Relaxed structures: Ag3AsO4

One point defect at a time was put into Ag3AsO4: O vacancy (site 3 of 4); Ag vacancy (site 1 of 4); As interstitial. The perfect cell has 32 atoms. Its lattice was held, and the atoms relaxed.

Ag3AsO4 (P-1), relaxed in r2SCAN+D3(BJ):
{"group": "P-1", "cell": {"a": 4.968, "b": 5.564, "c": 9.657, "alpha": 86.66, "beta": 75.1, "gamma": 63.48}, "sites": [["Ag", "1a", 0, 0, 0], ["Ag", "1h", 0.5, 0.5, 0.5], ["Ag", "2i", 0.1962, 0.1234, 0.5916], ["Ag", "2i", 0.411, 0.377, 0.9083], ["As", "2i", 0.272, 0.2498, 0.25], ["O", "2i", 0.0199, 0.2155, 0.3967], ["O", "2i", 0.1325, 0.2841, 0.1032], ["O", "2i", 0.3148, 0.5269, 0.2814], ["O", "2i", 0.3767, 0.0274, 0.7813]]}

A neutral O vacancy (site 3 of 4) in Ag3AsO4 (P-1), 32-atom cell, relaxed in r2SCAN:
31
Lattice="5.0632 -2.4935 -0.03 5.0625 7.479 -0.0281 0.6951 2.4948 9.2988" pbc="T T T"
Ag 5.12 7.439 0.03
O 3.69 0.911 0.921
Ag 1.913 2.805 0.895
Ag 7.113 5.119 0.926
O 3.888 5.802 0.975
O 5.31 -0.994 2.109
As 3.938 -0.021 2.335
As 4.047 4.8 2.391
O 7.492 1.665 2.54
O 7.633 6.485 2.581
Ag 5.777 3.016 2.737
O 4.201 1.041 3.641
O 4.212 5.885 3.731
Ag 5.936 7.746 3.836
Ag 2.821 2.518 4.635
Ag 8.025 4.983 4.686
Ag 4.869 4.653 5.435
Ag 4.905 -0.161 5.486
O 6.643 1.571 5.576
O 6.652 6.537 5.612
O 8.247 3.501 6.747
O 3.194 0.969 6.797
As 6.866 2.521 6.944
As 6.859 7.51 6.992
O 5.485 3.503 7.168
O 5.496 8.497 7.205
O 2 4.096 8.407
O 7.063 6.543 8.395
Ag 3.77 2.205 8.469
Ag 8.894 4.705 8.455
Ag 5.702 4.935 9.187

A neutral O vacancy (site 3 of 4) in Ag3AsO4 (P-1), 32-atom cell, relaxed in PBEsol:
31
Lattice="4.9952 -2.485 -0.0367 4.9933 7.4511 -0.0314 0.6742 2.4888 9.2343" pbc="T T T"
Ag 5.052 7.412 0.023
O 3.623 0.906 0.891
Ag 1.865 2.832 0.882
Ag 6.969 5.13 0.911
O 3.801 5.824 0.934
O 5.27 -1.003 2.096
As 3.881 -0.03 2.322
As 3.985 4.799 2.351
O 7.346 1.672 2.51
O 7.495 6.442 2.573
Ag 5.681 3.037 2.69
O 4.148 1.055 3.63
O 4.164 5.871 3.721
Ag 5.873 7.744 3.825
Ag 2.789 2.508 4.592
Ag 7.953 4.981 4.653
Ag 4.816 4.6 5.35
Ag 4.827 -0.178 5.427
O 6.557 1.523 5.528
O 6.567 6.5 5.544
O 8.174 3.484 6.686
O 3.184 0.966 6.764
As 6.777 2.503 6.889
As 6.759 7.481 6.941
O 5.38 3.493 7.087
O 5.382 8.475 7.144
Ag 3.714 2.17 8.43
O 1.967 4.08 8.389
Ag 8.763 4.678 8.39
O 6.95 6.5 8.356
Ag 5.596 4.922 9.138

A neutral O vacancy (site 3 of 4) in Ag3AsO4 (P-1), 32-atom cell, relaxed in r2SCAN+D3(BJ):
31
Lattice="4.9786 -2.4842 -0.0346 4.9784 7.4522 -0.0341 0.6746 2.4845 9.3083" pbc="T T T"
Ag 5.031 7.414 0.023
O 3.62 0.897 0.923
Ag 1.887 2.785 0.871
Ag 6.977 5.087 0.937
O 3.821 5.768 0.98
O 5.241 -1.009 2.093
As 3.875 -0.032 2.336
As 4.009 4.766 2.391
O 7.385 1.606 2.545
O 7.492 6.446 2.591
Ag 5.706 2.983 2.791
O 4.147 1.034 3.634
O 4.142 5.86 3.725
Ag 5.831 7.723 3.84
Ag 2.761 2.513 4.637
Ag 7.859 4.952 4.674
Ag 4.778 4.63 5.427
Ag 4.818 -0.157 5.48
O 6.51 1.62 5.538
O 6.519 6.52 5.616
O 8.119 3.514 6.739
O 3.144 0.989 6.787
As 6.74 2.532 6.931
As 6.732 7.496 6.991
O 5.365 3.514 7.183
O 5.374 8.487 7.212
O 1.964 4.074 8.38
O 6.944 6.531 8.391
Ag 3.703 2.18 8.487
Ag 8.733 4.691 8.463
Ag 5.597 4.928 9.212

A neutral Ag vacancy (site 1 of 4) in Ag3AsO4 (P-1), 32-atom cell, relaxed in r2SCAN:
{"group": "P-1", "cell": {"a": 5.644, "b": 9.031, "c": 9.653, "alpha": 104.56, "beta": 93.14, "gamma": 97.88}, "sites": [["Ag", "1f", 0.5, 0, 0.5], ["Ag", "2i", 0.0821, 0.2066, 0.5929], ["Ag", "2i", 0.224, 0.6002, 0.9095], ["Ag", "2i", 0.2421, 0.2538, 0.0041], ["Ag", "2i", 0.2812, 0.9084, 0.0952], ["Ag", "2i", 0.4161, 0.3004, 0.4115], ["As", "2i", 0.119, 0.8604, 0.7511], ["As", "2i", 0.3926, 0.6406, 0.2508], ["O", "2i", 0.1463, 0.9275, 0.6021], ["O", "2i", 0.1792, 0.1705, 0.2218], ["O", "2i", 0.2288, 0.5174, 0.1028], ["O", "2i", 0.2421, 0.6966, 0.7293], ["O", "2i", 0.2635, 0.9948, 0.899], ["O", "2i", 0.2886, 0.8147, 0.284], ["O", "2i", 0.3139, 0.3324, 0.7867], ["O", "2i", 0.3658, 0.5675, 0.3941]]}

A neutral Ag vacancy (site 1 of 4) in Ag3AsO4 (P-1), 32-atom cell, relaxed in PBEsol:
{"group": "P-1", "cell": {"a": 5.579, "b": 8.97, "c": 9.588, "alpha": 104.56, "beta": 93.38, "gamma": 97.38}, "sites": [["Ag", "1f", 0.5, 0, 0.5], ["Ag", "2i", 0.085, 0.2054, 0.5914], ["Ag", "2i", 0.2278, 0.6025, 0.9119], ["Ag", "2i", 0.2391, 0.253, 0.0025], ["Ag", "2i", 0.2792, 0.906, 0.0943], ["Ag", "2i", 0.4188, 0.2982, 0.4121], ["As", "2i", 0.1151, 0.8584, 0.7516], ["As", "2i", 0.3947, 0.6416, 0.2515], ["O", "2i", 0.1441, 0.9267, 0.6007], ["O", "2i", 0.1891, 0.17, 0.221], ["O", "2i", 0.2282, 0.5167, 0.1011], ["O", "2i", 0.2393, 0.6911, 0.7287], ["O", "2i", 0.2647, 0.9945, 0.9013], ["O", "2i", 0.2878, 0.8189, 0.2852], ["O", "2i", 0.306, 0.3329, 0.7862], ["O", "2i", 0.3651, 0.5667, 0.3961]]}

A neutral Ag vacancy (site 1 of 4) in Ag3AsO4 (P-1), 32-atom cell, relaxed in r2SCAN+D3(BJ):
{"group": "P-1", "cell": {"a": 5.564, "b": 8.962, "c": 9.658, "alpha": 104.42, "beta": 93.34, "gamma": 97.23}, "sites": [["Ag", "1f", 0.5, 0, 0.5], ["Ag", "2i", 0.0827, 0.2084, 0.5916], ["Ag", "2i", 0.2239, 0.5998, 0.9098], ["Ag", "2i", 0.2448, 0.2532, 0.0031], ["Ag", "2i", 0.2802, 0.9072, 0.0939], ["Ag", "2i", 0.4187, 0.3007, 0.4123], ["As", "2i", 0.1172, 0.8596, 0.7504], ["As", "2i", 0.3896, 0.6399, 0.2513], ["O", "2i", 0.1452, 0.928, 0.6021], ["O", "2i", 0.1841, 0.1695, 0.222], ["O", "2i", 0.2265, 0.5166, 0.1031], ["O", "2i", 0.2405, 0.6933, 0.7278], ["O", "2i", 0.2644, 0.9935, 0.8979], ["O", "2i", 0.2841, 0.8156, 0.2834], ["O", "2i", 0.313, 0.3342, 0.7852], ["O", "2i", 0.3589, 0.567, 0.3947]]}

A neutral As interstitial in Ag3AsO4 (P-1), 32-atom cell, relaxed in r2SCAN:
33
Lattice="5.0632 -2.4935 -0.03 5.0625 7.479 -0.0281 0.6951 2.4948 9.2988" pbc="T T T"
Ag 10.096 4.971 0.073
Ag 6.952 5.092 0.466
Ag 1.922 2.756 0.797
O 3.755 1.044 0.915
O 8.626 3.413 0.876
O 5.199 3.827 1.626
O 5.326 -0.908 2.044
As 3.95 4.835 2.186
As 3.95 0.1 2.326
O 2.569 3.918 2.549
As 6.905 6.294 2.525
O 7.407 4.976 3.462
O 4.488 5.679 3.539
Ag 6.092 2.889 3.59
O 4.376 1.092 3.664
Ag 5.832 8.172 3.885
Ag 3.058 2.666 4.591
Ag 5.03 4.713 5.406
Ag 8.441 5.16 5.378
O 6.488 6.878 5.41
O 6.665 1.612 5.518
Ag 4.85 0.066 5.636
O 3.08 1.276 6.662
O 3.302 5.841 6.815
As 6.808 7.721 6.842
As 6.899 2.488 6.939
O 5.57 3.53 7.161
O 5.424 8.615 7.278
O 7.182 6.492 7.945
O 1.971 3.996 8.34
Ag 8.913 4.644 8.425
Ag 3.825 2.258 8.5
Ag 5.82 4.942 9.052

A neutral As interstitial in Ag3AsO4 (P-1), 32-atom cell, relaxed in PBEsol:
33
Lattice="4.9952 -2.485 -0.0367 4.9933 7.4511 -0.0314 0.6742 2.4888 9.2343" pbc="T T T"
Ag 5.153 7.427 0.185
Ag 6.774 5.058 0.533
O 8.446 3.445 0.74
Ag 1.897 2.815 0.755
O 3.625 0.939 0.993
O 5.029 3.724 1.504
O 5.383 -0.878 2.038
As 3.811 4.802 2.022
As 3.849 -0.062 2.407
O 2.436 3.972 2.556
As 6.46 6.121 2.656
O 4.538 5.721 3.306
Ag 5.816 2.813 3.547
O 7.05 4.78 3.562
O 4.299 1.063 3.713
Ag 1.004 0.835 3.911
Ag 3.106 2.674 4.61
Ag 8.47 5.243 5.175
Ag 4.967 4.773 5.318
O 6.639 1.585 5.426
O 6.449 6.904 5.39
Ag 4.861 0.077 5.618
O 3.302 5.904 6.622
O 3.174 1.243 6.738
As 6.847 2.519 6.835
As 6.765 7.712 6.866
O 5.467 3.519 7.043
O 5.414 8.691 7.285
O 7.021 6.426 7.949
Ag 8.751 4.679 8.236
O 2.037 4.04 8.265
Ag 3.78 2.207 8.556
Ag 5.524 4.865 8.914

A neutral As interstitial in Ag3AsO4 (P-1), 32-atom cell, relaxed in r2SCAN+D3(BJ):
33
Lattice="4.9786 -2.4842 -0.0346 4.9784 7.4522 -0.0341 0.6746 2.4845 9.3083" pbc="T T T"
Ag 4.952 7.421 0.113
Ag 6.826 5.086 0.458
Ag 1.874 2.738 0.779
O 3.696 1.06 0.916
O 8.445 3.389 0.883
O 5.112 3.801 1.62
O 5.227 -0.925 2.026
As 3.861 4.798 2.189
As 3.868 0.102 2.318
As 6.743 6.281 2.518
O 2.491 3.873 2.559
O 7.29 4.971 3.445
O 4.403 5.648 3.536
Ag 5.994 2.896 3.598
O 4.32 1.074 3.662
Ag 5.737 8.169 3.886
Ag 3.028 2.655 4.593
Ag 4.962 4.71 5.41
Ag 8.279 5.135 5.379
O 6.366 6.864 5.411
O 6.562 1.615 5.504
Ag 4.765 0.069 5.639
O 3.032 1.298 6.664
O 3.275 5.818 6.825
As 6.688 7.706 6.844
As 6.788 2.472 6.936
O 5.463 3.516 7.163
O 5.305 8.592 7.289
O 7.074 6.474 7.937
O 1.933 3.958 8.329
Ag 8.763 4.618 8.439
Ag 3.775 2.244 8.518
Ag 5.736 4.923 9.048
